Relaxed surfaces of CaAg2F8 (P4/mcc)

Miller indices refer to the conventional cell with roughly a = 5.8 Å, c = 10.4 Å. A slab's termination, or an adsorbate's site, needn't be the most stable one. Unless it was free, the lattice is the bulk crystal's, which may come from another functional.

A (001) slab (4 Ag, 2 Ca and 16 F atoms), relaxed in r2SCAN:
22
Lattice="5.5853 0 0 0 5.5853 0 0 0 28.2681" pbc="T T F"
F 0.537 1.57 7.379
F 5.048 4.015 7.379
Ag 0 2.793 8.675
F 0.552 1.532 10.095
F 5.034 4.054 10.095
Ca 0 0 11.502
F 1.746 0.893 12.767
F 4.678 1.708 12.839
F 0.908 3.877 12.839
F 3.839 4.692 12.767
Ag 2.793 0 14.116
Ag 0 2.793 14.152
F 1.708 0.908 15.429
F 3.877 4.678 15.429
F 4.692 1.746 15.501
F 0.893 3.839 15.501
Ca 0 0 16.766
F 4.054 0.552 18.173
F 1.532 5.034 18.173
Ag 2.793 0 19.593
F 4.015 0.537 20.889
F 1.57 5.048 20.889

A (112) slab (16 Ag, 8 Ca and 64 F atoms), relaxed in r2SCAN:
88
Lattice="7.8988 0 0 0 13.2155 0 0 0 28.3279" pbc="T T F"
F 1.841 4.491 7.558
F 2.108 11.099 7.558
F 7.033 3.36 8.536
F 4.405 4.074 8.525
F 4.815 9.968 8.536
F 7.443 10.682 8.525
F 1.605 0.212 8.842
F 2.344 6.819 8.842
Ag 5.956 4.76 9.33
Ag 5.892 11.368 9.33
Ag 2.018 4.975 9.359
Ag 1.932 11.583 9.359
Ca 0.072 1.615 9.638
Ca 3.877 8.222 9.638
F 1.697 3.141 9.932
F 2.252 9.748 9.932
F 4.914 6.244 9.981
F 6.934 12.852 9.981
F 7.525 5.504 10.196
F 4.323 12.111 10.196
F 6.041 2.362 10.732
F 5.807 8.97 10.732
F 2.075 5.439 11.253
F 1.874 12.047 11.253
F 3.354 1.464 11.851
F 0.564 1.651 11.853
F 0.595 8.072 11.851
F 3.385 8.259 11.853
F 6.134 4.47 12.344
F 5.715 11.078 12.344
Ca 0.102 5.884 12.487
Ca 3.847 12.492 12.487
Ag 2.039 2.63 12.634
Ag 5.925 2.581 12.639
Ag 1.91 9.237 12.634
Ag 5.923 9.189 12.639
F 5.713 0.686 12.911
F 6.135 7.294 12.911
F 0.728 3.83 13.344
F 3.221 10.438 13.344
F 3.485 3.564 13.486
F 0.465 10.172 13.486
F 2.05 0.044 13.782
F 1.9 6.651 13.782
F 5.849 2.782 14.546
F 5.999 9.39 14.546
F 7.434 5.87 14.842
F 4.414 12.478 14.842
F 4.678 5.604 14.984
F 7.171 12.212 14.984
F 2.186 2.14 15.417
F 1.764 8.748 15.417
Ag 1.974 0.245 15.689
Ag 5.859 0.197 15.694
Ag 5.989 6.804 15.694
Ag 1.976 6.852 15.689
Ca 4.052 3.549 15.841
Ca 7.796 10.157 15.841
F 2.184 4.964 15.984
F 1.765 11.572 15.984
F 7.335 1.175 16.475
F 4.544 1.362 16.477
F 4.514 7.783 16.475
F 7.304 7.97 16.477
F 6.024 3.995 17.075
F 5.824 10.602 17.075
F 1.858 0.464 17.596
F 2.091 7.072 17.596
F 3.576 3.93 18.132
F 0.374 10.538 18.132
F 0.964 3.19 18.347
F 2.985 9.797 18.347
F 5.647 6.293 18.396
F 6.201 12.901 18.396
Ca 7.827 1.212 18.69
Ca 4.022 7.819 18.69
Ag 5.967 4.459 18.969
Ag 2.007 4.674 18.998
Ag 5.881 11.067 18.969
Ag 1.943 11.281 18.998
F 6.294 2.614 19.486
F 5.554 9.222 19.486
F 0.456 5.36 19.803
F 3.084 6.074 19.792
F 3.494 11.967 19.803
F 0.866 12.682 19.792
F 5.791 4.942 20.77
F 6.058 11.55 20.77

A (211) slab (20 Ag, 10 Ca and 80 F atoms), relaxed in r2SCAN with the first 66 atoms held:
110
Lattice="11.9773 0 0 5.2091 11.3509 0 0 0 30.866" pbc="T T F"
Ag 11.977 4.122 12.007
Ag 8.593 9.798 12.007
F 3.098 1.298 12.372
F 11.606 6.923 12.61
Ca 4.948 8.723 12.615
F 8.614 0.517 12.814
F 5.315 6.423 12.893
F 6.92 9.949 12.943
F 5.445 0.221 12.981
F 10.389 4.503 13.023
Ag 4.686 1.972 13.223
F 13.953 5.846 13.219
Ag 13.28 7.647 13.223
F 12.606 9.449 13.226
F 16.17 10.791 13.422
F 3.928 3.722 13.464
F 7.662 5.346 13.502
F 12.736 3.426 13.631
F 9.267 8.872 13.552
Ca 9.634 6.572 13.83
F 14.953 8.372 13.835
F 6.274 2.645 14.073
Ag 5.989 5.497 14.438
Ag 14.582 11.172 14.438
F 5.703 8.348 14.803
F 9.002 2.622 15.042
Ca 2.343 4.421 15.046
F 11.219 7.567 15.245
F 2.71 2.121 15.324
F 4.316 5.647 15.374
F 8.05 7.271 15.412
F 7.785 0.202 15.454
F 11.349 1.545 15.65
Ag 10.675 3.346 15.654
F 10.001 5.147 15.657
Ag 7.291 9.021 15.654
F 5.057 1.044 15.933
F 13.565 6.49 15.854
F 6.532 10.772 15.895
F 6.662 4.57 15.983
F 15.34 10.476 16.062
Ca 7.03 2.271 16.261
F 12.348 4.07 16.266
F 8.879 9.695 16.504
Ag 3.384 1.195 16.869
Ag 11.977 6.871 16.869
F 3.098 4.046 17.235
Ca 11.716 0.12 17.477
F 11.606 9.671 17.473
F 8.614 3.265 17.676
F 1.711 1.346 17.806
F 5.445 2.969 17.843
F 5.315 9.171 17.755
F 10.389 7.252 17.885
F 7.397 0.846 18.088
Ag 4.686 4.72 18.085
F 13.953 8.594 18.081
Ag 13.28 10.395 18.085
F 10.961 2.188 18.285
F 3.928 6.471 18.326
F 4.058 0.269 18.414
F 7.662 8.094 18.364
F 12.736 6.175 18.494
Ca 9.634 9.32 18.693
F 14.953 11.12 18.697
F 6.274 5.394 18.935
F 9.612 11.111 7.339
Ag 4.928 0.543 8.95
F 3.304 1.629 8.962
F 11.737 10.828 9.076
F 5.69 5.638 9.952
F 8.643 1 10.268
F 11.448 1.585 10.386
F 11.233 4.787 10.433
F 7.915 10.713 10.448
Ca 1.768 1.401 10.523
Ag 10.262 0.07 10.639
F 5.528 1.314 10.636
F 8.062 4.608 10.602
Ag 7.236 6.279 10.813
F 5.102 10.417 10.924
F 13.543 3.538 11.015
F 6.395 8.05 11.044
F 14.375 9.859 10.971
F 10.288 9.672 11.108
Ca 12.21 10.976 11.36
F 8.806 7.032 11.723
Ag 9.348 2.521 19.316
Ag 5.96 8.129 19.273
Ca 14.213 7.343 19.946
F 11.21 10.215 20.01
F 4.318 8.319 20.232
F 7.695 2.86 20.301
F 9.102 5.155 20.357
F 9.525 7.884 20.472
Ag 10.636 6.301 20.61
F 13.746 9.442 20.657
F 11.715 4.777 20.774
F 6.636 7.181 20.807
F 10.115 1.808 20.864
F 4.67 4.83 20.932
F 12.144 7.436 20.922
Ca 6.996 4.854 20.993
Ag 12.176 10.005 21.713
F 14.622 6.371 21.94
Ag 4.373 5.836 22.587
F 10.652 10.571 22.652
F 6.171 5.271 23.054
F 13.13 9.803 23.308
F 4.144 6.78 24.172
